Relaxed structures from a DFT study of a neutral In atom on Ga's site in clean GaN(11-20)

They can include metastable forms and reference structures, such as a clean host or a free molecule. Learned potentials proposed many of the starting structures, and made any amorphous part.

A slab (Ga63H16InN64), relaxed in r2SCAN+rVV10 with the first 32 atoms held:
144
Lattice="11.0051 0 0 0 10.3482 0 0 0 25" pbc="T T F"
H 1.093 2.071 6
H 6.595 2.071 6
H 4.41 4.658 6
H 9.912 4.658 6
H 1.093 7.245 6
H 6.595 7.245 6
H 4.41 9.832 6
H 9.912 9.832 6
H 4.145 2.281 6.458
H 9.648 2.281 6.458
H 1.357 4.868 6.458
H 6.86 4.868 6.458
H 4.145 7.455 6.458
H 9.648 7.455 6.458
H 1.357 10.042 6.458
H 6.86 10.042 6.458
Ga 3.668 0 7.284
Ga 9.171 0 7.284
N 3.668 1.949 7.284
N 9.171 1.949 7.284
Ga 1.834 2.587 7.284
Ga 7.337 2.587 7.284
N 1.834 4.536 7.284
N 7.337 4.536 7.284
Ga 3.668 5.174 7.284
Ga 9.171 5.174 7.284
N 3.668 7.123 7.284
N 9.171 7.123 7.284
Ga 1.834 7.761 7.284
Ga 7.337 7.761 7.284
N 1.834 9.71 7.284
N 7.337 9.71 7.284
Ga 0.894 0.029 8.864
Ga 6.396 0.029 8.865
N 0.936 1.974 8.891
N 6.439 1.974 8.891
Ga 4.609 2.617 8.864
Ga 10.111 2.617 8.864
N 4.566 4.562 8.893
N 10.069 4.562 8.891
Ga 0.894 5.204 8.865
Ga 6.396 5.204 8.865
N 0.937 7.149 8.892
N 6.44 7.149 8.894
Ga 4.609 7.79 8.867
Ga 10.111 7.791 8.866
N 4.566 9.735 8.891
N 10.069 9.735 8.891
N 3.677 1.977 10.449
N 9.179 1.977 10.449
Ga 3.66 0.027 10.471
Ga 9.162 0.027 10.471
Ga 1.843 2.615 10.47
Ga 7.345 2.615 10.47
N 1.826 4.564 10.451
N 7.327 4.565 10.452
Ga 3.661 5.202 10.476
Ga 9.162 5.202 10.471
N 3.679 7.151 10.455
N 9.18 7.151 10.453
Ga 1.843 7.789 10.473
Ga 7.345 7.788 10.476
N 1.825 9.738 10.45
N 7.327 9.738 10.45
Ga 0.912 0.027 12.044
Ga 6.416 0.026 12.045
Ga 4.59 2.614 12.043
Ga 10.091 2.614 12.044
Ga 0.915 5.201 12.046
Ga 6.416 5.202 12.049
Ga 10.092 7.788 12.048
N 0.92 1.976 12.053
N 6.423 1.975 12.053
N 4.582 4.564 12.063
N 10.085 4.563 12.054
N 0.923 7.15 12.059
N 6.425 7.151 12.064
Ga 4.59 7.787 12.052
N 4.581 9.736 12.055
N 10.083 9.737 12.055
Ga 3.668 0.025 13.645
Ga 9.168 0.024 13.645
N 3.67 1.975 13.631
N 9.168 1.975 13.632
Ga 1.835 2.611 13.643
Ga 7.334 2.617 13.643
N 1.84 4.561 13.633
N 7.331 4.566 13.639
Ga 9.168 5.198 13.644
N 3.673 7.148 13.646
N 9.174 7.148 13.64
Ga 1.838 7.786 13.65
N 1.833 9.736 13.634
N 7.334 9.733 13.634
Ga 3.674 5.198 13.66
Ga 7.337 7.783 13.659
Ga 0.91 0.025 15.21
Ga 6.41 0.028 15.207
N 0.923 1.976 15.228
N 6.422 1.976 15.224
Ga 4.589 2.62 15.208
Ga 10.093 2.614 15.207
N 10.093 4.565 15.221
Ga 0.919 5.205 15.208
Ga 6.418 5.204 15.235
N 0.933 7.155 15.241
Ga 4.593 7.784 15.227
Ga 10.096 7.789 15.216
N 4.574 9.734 15.232
N 10.078 9.739 15.232
N 4.575 4.571 15.262
N 6.433 7.157 15.26
N 3.65 1.963 16.799
N 9.173 1.964 16.823
Ga 7.352 2.602 16.846
N 7.377 4.531 16.786
N 1.823 4.559 16.824
Ga 9.171 5.193 16.844
N 9.168 7.143 16.832
N 1.831 9.723 16.825
N 7.337 9.752 16.823
Ga 3.643 0.027 16.851
Ga 9.16 0.023 16.866
Ga 1.839 2.614 16.86
Ga 3.651 5.187 16.908
N 3.686 7.14 16.861
Ga 1.856 7.777 16.88
Ga 7.354 7.804 16.89
Ga 0.737 0.148 18.201
Ga 6.246 0.164 18.209
Ga 4.707 2.697 18.213
Ga 10.263 2.734 18.2
Ga 0.734 5.316 18.212
Ga 10.269 7.908 18.207
Ga 4.767 7.961 18.223
N 0.926 1.959 18.411
N 6.418 1.989 18.411
N 10.062 4.546 18.421
N 0.929 7.127 18.425
N 10.076 9.718 18.417
N 4.556 9.772 18.416
N 4.412 4.48 18.52
In 6.326 5.27 18.5
N 6.48 7.316 18.528

A slab (Ga63H16InN64), relaxed in r2SCAN+rVV10 with the first 32 atoms held:
144
Lattice="11.0051 0 0 0 10.3482 0 0 0 25" pbc="T T F"
H 1.093 2.071 6
H 6.595 2.071 6
H 4.41 4.658 6
H 9.912 4.658 6
H 1.093 7.245 6
H 6.595 7.245 6
H 4.41 9.832 6
H 9.912 9.832 6
H 4.145 2.281 6.458
H 9.648 2.281 6.458
H 1.357 4.868 6.458
H 6.86 4.868 6.458
H 4.145 7.455 6.458
H 9.648 7.455 6.458
H 1.357 10.042 6.458
H 6.86 10.042 6.458
Ga 3.668 0 7.284
Ga 9.171 0 7.284
N 3.668 1.949 7.284
N 9.171 1.949 7.284
Ga 1.834 2.587 7.284
Ga 7.337 2.587 7.284
N 1.834 4.536 7.284
N 7.337 4.536 7.284
Ga 3.668 5.174 7.284
Ga 9.171 5.174 7.284
N 3.668 7.123 7.284
N 9.171 7.123 7.284
Ga 1.834 7.761 7.284
Ga 7.337 7.761 7.284
N 1.834 9.71 7.284
N 7.337 9.71 7.284
Ga 0.893 0.029 8.865
Ga 6.397 0.029 8.866
N 0.936 1.974 8.891
N 6.439 1.974 8.889
Ga 4.609 2.617 8.864
Ga 10.111 2.616 8.866
N 4.567 4.562 8.891
N 10.068 4.562 8.893
Ga 0.893 5.204 8.865
Ga 6.397 5.204 8.866
N 0.936 7.149 8.891
N 6.439 7.149 8.893
Ga 4.609 7.791 8.865
Ga 10.111 7.791 8.866
N 4.566 9.735 8.892
N 10.068 9.736 8.893
N 3.677 1.977 10.449
Ga 3.66 0.028 10.472
Ga 9.161 0.027 10.474
N 9.18 1.977 10.453
Ga 1.842 2.614 10.47
Ga 7.346 2.615 10.467
N 1.825 4.564 10.451
N 7.328 4.565 10.453
Ga 3.66 5.202 10.471
Ga 9.163 5.202 10.475
N 3.678 7.151 10.451
N 9.18 7.152 10.454
Ga 1.842 7.789 10.472
Ga 7.345 7.788 10.474
N 1.824 9.738 10.451
N 7.327 9.738 10.453
Ga 0.91 0.026 12.045
Ga 6.417 0.029 12.049
N 6.427 1.977 12.046
Ga 4.592 2.612 12.042
Ga 0.912 5.201 12.045
Ga 4.591 7.788 12.045
N 0.916 1.975 12.053
Ga 10.089 2.613 12.05
N 4.583 4.562 12.054
N 10.082 4.563 12.062
Ga 6.417 5.2 12.05
N 0.919 7.15 12.055
N 6.425 7.149 12.06
Ga 10.09 7.788 12.051
N 4.582 9.737 12.056
N 10.08 9.738 12.062
Ga 3.665 0.026 13.645
N 3.662 1.975 13.624
Ga 1.837 2.612 13.637
Ga 7.334 2.612 13.642
N 1.833 4.562 13.635
N 7.334 4.565 13.648
Ga 3.669 5.198 13.644
N 3.669 7.147 13.633
N 9.173 7.146 13.643
Ga 1.834 7.785 13.645
Ga 7.34 7.789 13.649
N 1.83 9.734 13.634
N 7.337 9.734 13.64
Ga 9.168 0.028 13.656
N 9.175 1.98 13.651
Ga 9.171 5.197 13.656
Ga 0.909 0.027 15.211
Ga 6.403 0.011 15.219
N 6.382 1.943 15.172
N 0.95 1.978 15.231
Ga 4.581 2.616 15.204
Ga 10.121 2.616 15.222
N 4.585 4.567 15.231
Ga 0.915 5.2 15.214
Ga 6.415 5.233 15.22
N 0.926 7.15 15.234
N 6.431 7.183 15.246
Ga 4.586 7.79 15.211
Ga 10.095 7.79 15.219
N 4.564 9.734 15.237
N 10.076 9.735 15.241
N 10.078 4.57 15.251
N 3.688 1.97 16.831
N 1.842 4.547 16.824
N 3.661 7.126 16.814
N 1.828 9.728 16.819
Ga 3.644 0.023 16.862
N 9.328 1.922 16.866
Ga 1.872 2.601 16.863
N 7.339 4.705 16.86
Ga 3.66 5.183 16.86
Ga 9.18 5.233 16.891
N 9.181 7.177 16.854
Ga 1.851 7.784 16.86
Ga 7.347 7.803 16.896
N 7.327 9.768 16.873
Ga 9.186 10.342 16.898
In 7.348 2.597 16.99
Ga 0.769 0.15 18.225
Ga 10.367 2.738 18.242
Ga 0.766 5.325 18.21
Ga 6.214 5.381 18.245
Ga 4.718 7.901 18.208
Ga 10.296 7.913 18.233
Ga 6.187 0.098 18.292
Ga 4.706 2.711 18.293
N 4.574 4.541 18.416
N 10.105 4.543 18.427
N 0.957 7.132 18.424
N 4.501 9.699 18.43
N 1.024 1.954 18.46
N 6.409 7.189 18.457
N 10.108 9.719 18.455
N 6.316 1.885 18.69

A slab (Ga63H16InN64), relaxed in r2SCAN+rVV10 with the first 32 atoms held:
144
Lattice="11.0051 0 0 0 10.3482 0 0 0 25" pbc="T T F"
H 1.093 2.071 6
H 6.595 2.071 6
H 4.41 4.658 6
H 9.912 4.658 6
H 1.093 7.245 6
H 6.595 7.245 6
H 4.41 9.832 6
H 9.912 9.832 6
H 4.145 2.281 6.458
H 9.648 2.281 6.458
H 1.357 4.868 6.458
H 6.86 4.868 6.458
H 4.145 7.455 6.458
H 9.648 7.455 6.458
H 1.357 10.042 6.458
H 6.86 10.042 6.458
Ga 3.668 0 7.284
Ga 9.171 0 7.284
N 3.668 1.949 7.284
N 9.171 1.949 7.284
Ga 1.834 2.587 7.284
Ga 7.337 2.587 7.284
N 1.834 4.536 7.284
N 7.337 4.536 7.284
Ga 3.668 5.174 7.284
Ga 9.171 5.174 7.284
N 3.668 7.123 7.284
N 9.171 7.123 7.284
Ga 1.834 7.761 7.284
Ga 7.337 7.761 7.284
N 1.834 9.71 7.284
N 7.337 9.71 7.284
Ga 0.894 0.03 8.866
Ga 6.396 0.029 8.865
N 0.937 1.974 8.893
N 6.439 1.973 8.891
Ga 4.609 2.616 8.866
Ga 10.111 2.616 8.867
N 4.566 4.561 8.891
N 10.071 4.561 8.89
Ga 0.895 5.204 8.865
Ga 6.394 5.206 8.855
N 0.937 7.149 8.893
N 6.438 7.151 8.892
Ga 4.608 7.792 8.867
Ga 10.111 7.791 8.867
N 4.565 9.736 8.893
N 10.067 9.736 8.894
N 1.831 4.564 10.448
N 7.327 4.564 10.428
Ga 3.66 0.028 10.475
Ga 9.161 0.028 10.476
N 3.679 1.978 10.454
N 9.179 1.978 10.456
Ga 1.843 2.614 10.474
Ga 7.343 2.616 10.471
Ga 3.662 5.202 10.473
Ga 9.162 5.2 10.469
N 3.679 7.151 10.455
N 9.18 7.151 10.455
Ga 1.844 7.79 10.474
Ga 7.345 7.789 10.474
N 1.825 9.739 10.454
N 7.326 9.737 10.453
Ga 0.912 0.026 12.049
Ga 6.41 0.029 12.044
N 10.098 4.563 12.043
Ga 0.914 5.203 12.037
Ga 6.422 5.201 12.02
N 0.922 1.973 12.058
N 6.418 1.971 12.052
Ga 4.587 2.617 12.052
Ga 10.095 2.614 12.05
N 4.58 4.569 12.066
N 0.922 7.152 12.059
N 6.427 7.154 12.066
Ga 4.588 7.785 12.054
Ga 10.092 7.788 12.051
N 4.578 9.734 12.062
N 10.083 9.736 12.061
N 7.408 4.513 13.524
Ga 3.658 0.027 13.648
N 3.66 1.97 13.634
N 9.19 1.97 13.65
Ga 7.351 2.583 13.638
N 1.8 4.563 13.637
Ga 3.63 5.198 13.647
Ga 9.201 5.198 13.637
N 3.668 7.152 13.648
N 9.172 7.152 13.647
Ga 7.345 7.825 13.647
N 1.824 9.735 13.645
N 7.337 9.771 13.641
Ga 9.181 0.027 13.658
Ga 1.825 2.613 13.654
Ga 1.827 7.785 13.657
Ga 0.906 0.03 15.226
Ga 6.415 0.041 15.235
Ga 4.561 2.587 15.23
Ga 10.09 2.619 15.237
Ga 0.901 5.199 15.234
N 0.921 7.151 15.248
Ga 4.574 7.829 15.225
Ga 10.087 7.786 15.234
N 4.563 9.776 15.249
N 0.926 1.982 15.251
N 6.435 2.012 15.263
N 4.426 4.516 15.253
N 10.061 4.572 15.266
In 6.426 5.188 15.255
N 6.434 7.307 15.26
N 10.073 9.738 15.255
N 3.662 7.142 16.833
N 1.827 9.727 16.839
Ga 3.641 0.025 16.892
Ga 9.165 0.026 16.898
N 3.659 1.963 16.859
N 9.188 1.967 16.863
Ga 1.844 2.61 16.89
Ga 7.365 2.581 16.943
N 1.809 4.555 16.858
Ga 3.621 5.195 16.898
Ga 9.188 5.196 16.945
N 9.169 7.144 16.86
Ga 1.844 7.783 16.879
Ga 7.358 7.82 16.915
N 7.339 9.761 16.865
N 7.406 4.51 17.034
Ga 0.743 0.142 18.227
Ga 6.219 0.138 18.245
Ga 4.756 2.736 18.23
Ga 10.285 2.735 18.245
Ga 4.749 7.901 18.217
Ga 10.276 7.911 18.233
Ga 0.757 5.325 18.257
Ga 6.244 5.322 18.304
N 0.943 1.949 18.445
N 4.564 4.548 18.436
N 0.941 7.139 18.441
N 6.421 7.142 18.444
N 4.552 9.707 18.436
N 10.079 9.718 18.446
N 6.411 1.941 18.47
N 10.108 4.543 18.49

A slab (Ga63H16InN64), relaxed in r2SCAN+rVV10 with the first 32 atoms held:
144
Lattice="11.0051 0 0 0 10.3482 0 0 0 25" pbc="T T F"
H 1.093 2.071 6
H 6.595 2.071 6
H 4.41 4.658 6
H 9.912 4.658 6
H 1.093 7.245 6
H 6.595 7.245 6
H 4.41 9.832 6
H 9.912 9.832 6
H 4.145 2.281 6.458
H 9.648 2.281 6.458
H 1.357 4.868 6.458
H 6.86 4.868 6.458
H 4.145 7.455 6.458
H 9.648 7.455 6.458
H 1.357 10.042 6.458
H 6.86 10.042 6.458
Ga 3.668 0 7.284
Ga 9.171 0 7.284
N 3.668 1.949 7.284
N 9.171 1.949 7.284
Ga 1.834 2.587 7.284
Ga 7.337 2.587 7.284
N 1.834 4.536 7.284
N 7.337 4.536 7.284
Ga 3.668 5.174 7.284
Ga 9.171 5.174 7.284
N 3.668 7.123 7.284
N 9.171 7.123 7.284
Ga 1.834 7.761 7.284
Ga 7.337 7.761 7.284
N 1.834 9.71 7.284
N 7.337 9.71 7.284
Ga 0.893 0.028 8.867
Ga 6.397 0.029 8.864
N 0.931 1.974 8.889
N 6.438 1.973 8.873
Ga 4.609 2.616 8.863
Ga 10.109 2.616 8.865
N 4.566 4.562 8.894
N 10.067 4.562 8.895
Ga 0.893 5.205 8.867
Ga 6.396 5.204 8.866
N 0.936 7.149 8.894
N 6.44 7.148 8.893
Ga 4.609 7.79 8.868
Ga 10.11 7.79 8.867
N 4.566 9.735 8.895
N 10.067 9.736 8.894
N 3.663 1.976 10.438
Ga 7.34 2.615 10.447
N 7.334 9.733 10.447
Ga 3.656 0.028 10.474
Ga 9.165 0.03 10.478
N 9.183 1.982 10.462
Ga 1.842 2.617 10.464
N 1.823 4.566 10.455
N 7.325 4.568 10.46
Ga 3.659 5.202 10.476
Ga 9.164 5.199 10.48
N 3.677 7.15 10.455
N 9.183 7.148 10.458
Ga 1.842 7.787 10.476
Ga 7.35 7.79 10.47
N 1.823 9.735 10.454
N 6.353 1.927 11.945
Ga 4.56 2.613 12.035
Ga 10.131 2.613 12.046
Ga 6.407 5.239 12.044
Ga 10.101 7.789 12.048
Ga 6.401 10.347 12.036
Ga 0.921 0.027 12.054
N 0.954 1.976 12.058
N 4.581 4.566 12.066
N 10.086 4.566 12.07
Ga 0.92 5.2 12.057
N 0.929 7.148 12.067
N 6.42 7.184 12.06
Ga 4.577 7.79 12.056
N 4.563 9.732 12.067
N 10.093 9.731 12.055
Ga 3.667 0.027 13.666
N 9.33 1.925 13.656
N 3.682 1.979 13.659
Ga 1.842 2.608 13.668
In 7.337 2.604 13.679
N 1.833 4.559 13.653
N 7.334 4.718 13.655
Ga 3.67 5.194 13.665
Ga 9.191 5.237 13.664
N 3.67 7.145 13.653
N 9.186 7.182 13.652
Ga 1.835 7.785 13.664
Ga 7.337 7.796 13.666
N 1.83 9.737 13.654
N 7.334 9.764 13.659
Ga 9.203 10.343 13.665
Ga 0.92 0.028 15.242
Ga 0.919 5.2 15.237
Ga 4.578 7.79 15.238
Ga 10.103 7.79 15.243
N 0.962 1.979 15.277
Ga 4.56 2.613 15.273
Ga 10.136 2.614 15.253
N 4.575 4.568 15.261
N 10.081 4.568 15.254
Ga 6.404 5.242 15.254
N 0.935 7.151 15.258
N 6.425 7.188 15.27
N 4.555 9.734 15.261
N 10.088 9.734 15.272
Ga 6.398 10.345 15.269
N 6.355 1.928 15.409
Ga 3.65 0.021 16.905
Ga 9.157 0.023 16.899
N 3.657 1.966 16.893
N 9.169 1.971 16.856
Ga 1.85 2.609 16.922
N 1.834 4.554 16.859
N 7.334 4.555 16.857
Ga 3.653 5.193 16.902
Ga 9.155 5.192 16.891
N 3.668 7.138 16.858
N 9.171 7.138 16.852
Ga 1.85 7.78 16.898
Ga 7.356 7.786 16.91
N 1.834 9.725 16.861
N 7.341 9.726 16.879
Ga 7.346 2.606 16.959
Ga 0.735 0.142 18.238
Ga 10.263 2.731 18.243
Ga 0.733 5.321 18.232
Ga 6.24 5.319 18.241
Ga 4.768 7.905 18.232
Ga 10.266 7.906 18.232
Ga 6.245 0.151 18.259
Ga 4.77 2.723 18.263
N 4.575 4.538 18.447
N 10.072 4.542 18.442
N 0.928 7.129 18.445
N 4.577 9.714 18.445
N 10.072 9.715 18.448
N 0.921 1.951 18.461
N 6.44 1.957 18.522
N 6.434 7.127 18.453

A slab (Ga63H16InN64), relaxed in r2SCAN+rVV10 with the first 32 atoms held:
144
Lattice="11.0051 0 0 0 10.3482 0 0 0 25" pbc="T T F"
H 1.093 2.071 6
H 6.595 2.071 6
H 4.41 4.658 6
H 9.912 4.658 6
H 1.093 7.245 6
H 6.595 7.245 6
H 4.41 9.832 6
H 9.912 9.832 6
H 4.145 2.281 6.458
H 9.648 2.281 6.458
H 1.357 4.868 6.458
H 6.86 4.868 6.458
H 4.145 7.455 6.458
H 9.648 7.455 6.458
H 1.357 10.042 6.458
H 6.86 10.042 6.458
Ga 3.668 0 7.284
Ga 9.171 0 7.284
N 3.668 1.949 7.284
N 9.171 1.949 7.284
Ga 1.834 2.587 7.284
Ga 7.337 2.587 7.284
N 1.834 4.536 7.284
N 7.337 4.536 7.284
Ga 3.668 5.174 7.284
Ga 9.171 5.174 7.284
N 3.668 7.123 7.284
N 9.171 7.123 7.284
Ga 1.834 7.761 7.284
Ga 7.337 7.761 7.284
N 1.834 9.71 7.284
N 7.337 9.71 7.284
Ga 6.397 5.206 8.845
Ga 0.893 0.028 8.868
Ga 6.39 0.031 8.862
N 0.938 1.972 8.893
N 6.431 1.968 8.886
Ga 4.605 2.619 8.87
Ga 10.115 2.617 8.866
N 4.56 4.568 8.902
N 10.084 4.561 8.879
Ga 0.893 5.207 8.859
N 0.938 7.152 8.895
N 6.44 7.155 8.901
Ga 4.605 7.789 8.872
Ga 10.111 7.792 8.868
N 4.561 9.733 8.896
N 10.067 9.735 8.894
N 7.397 4.515 10.338
N 3.667 1.973 10.449
Ga 3.649 0.03 10.473
Ga 9.173 0.03 10.481
N 9.197 1.973 10.461
Ga 1.833 2.615 10.479
Ga 7.357 2.586 10.46
N 1.791 4.564 10.453
Ga 3.618 5.202 10.473
Ga 9.19 5.201 10.459
N 3.674 7.155 10.465
N 9.179 7.155 10.46
Ga 1.835 7.789 10.483
Ga 7.352 7.829 10.47
N 1.816 9.738 10.461
N 7.33 9.773 10.455
Ga 0.911 0.028 12.062
Ga 6.414 0.038 12.065
N 0.922 1.979 12.073
N 6.423 2.005 12.077
Ga 4.555 2.585 12.064
Ga 10.09 2.617 12.064
N 4.422 4.513 12.076
N 10.069 4.568 12.078
Ga 0.904 5.199 12.066
In 6.414 5.194 12.072
N 0.919 7.149 12.073
N 6.424 7.308 12.076
Ga 4.567 7.828 12.063
Ga 10.087 7.785 12.064
N 10.081 9.734 12.073
N 4.565 9.772 12.072
Ga 3.657 0.027 13.678
Ga 9.18 0.027 13.672
N 3.659 1.97 13.673
N 9.189 1.971 13.662
Ga 1.825 2.613 13.674
Ga 7.349 2.584 13.701
N 1.798 4.562 13.675
Ga 3.627 5.198 13.687
Ga 9.198 5.199 13.703
N 3.666 7.152 13.656
N 9.171 7.153 13.663
Ga 1.826 7.786 13.669
Ga 7.344 7.826 13.69
N 1.823 9.735 13.657
N 7.337 9.771 13.67
N 7.405 4.513 13.803
Ga 0.908 0.027 15.241
Ga 4.588 2.618 15.244
Ga 10.095 2.617 15.249
Ga 4.589 7.786 15.238
Ga 10.092 7.79 15.246
Ga 6.407 0.031 15.254
N 0.926 1.977 15.267
N 6.422 1.975 15.284
N 4.573 4.572 15.265
N 10.09 4.566 15.295
Ga 0.91 5.205 15.261
Ga 6.42 5.202 15.295
N 0.926 7.156 15.264
N 6.431 7.157 15.267
N 4.571 9.737 15.261
N 10.075 9.739 15.266
Ga 3.65 0.023 16.897
Ga 9.152 0.023 16.902
N 3.667 1.97 16.86
N 9.168 1.97 16.864
Ga 1.849 2.608 16.901
Ga 7.349 2.61 16.918
N 1.839 4.555 16.868
N 7.335 4.556 16.911
Ga 3.655 5.196 16.908
Ga 9.155 5.194 16.921
N 3.667 7.141 16.856
N 9.167 7.141 16.863
Ga 1.849 7.784 16.898
Ga 7.349 7.783 16.911
N 1.834 9.729 16.855
N 7.334 9.728 16.866
Ga 0.737 0.145 18.234
Ga 6.235 0.144 18.243
Ga 4.761 2.731 18.243
Ga 10.269 2.733 18.242
Ga 0.742 5.319 18.246
Ga 4.758 7.91 18.235
Ga 10.269 7.908 18.237
Ga 6.234 5.323 18.276
N 0.931 1.954 18.449
N 0.931 7.131 18.447
N 4.564 9.719 18.447
N 10.075 9.717 18.448
N 6.427 1.952 18.463
N 4.565 4.541 18.461
N 10.081 4.542 18.466
N 6.425 7.136 18.459
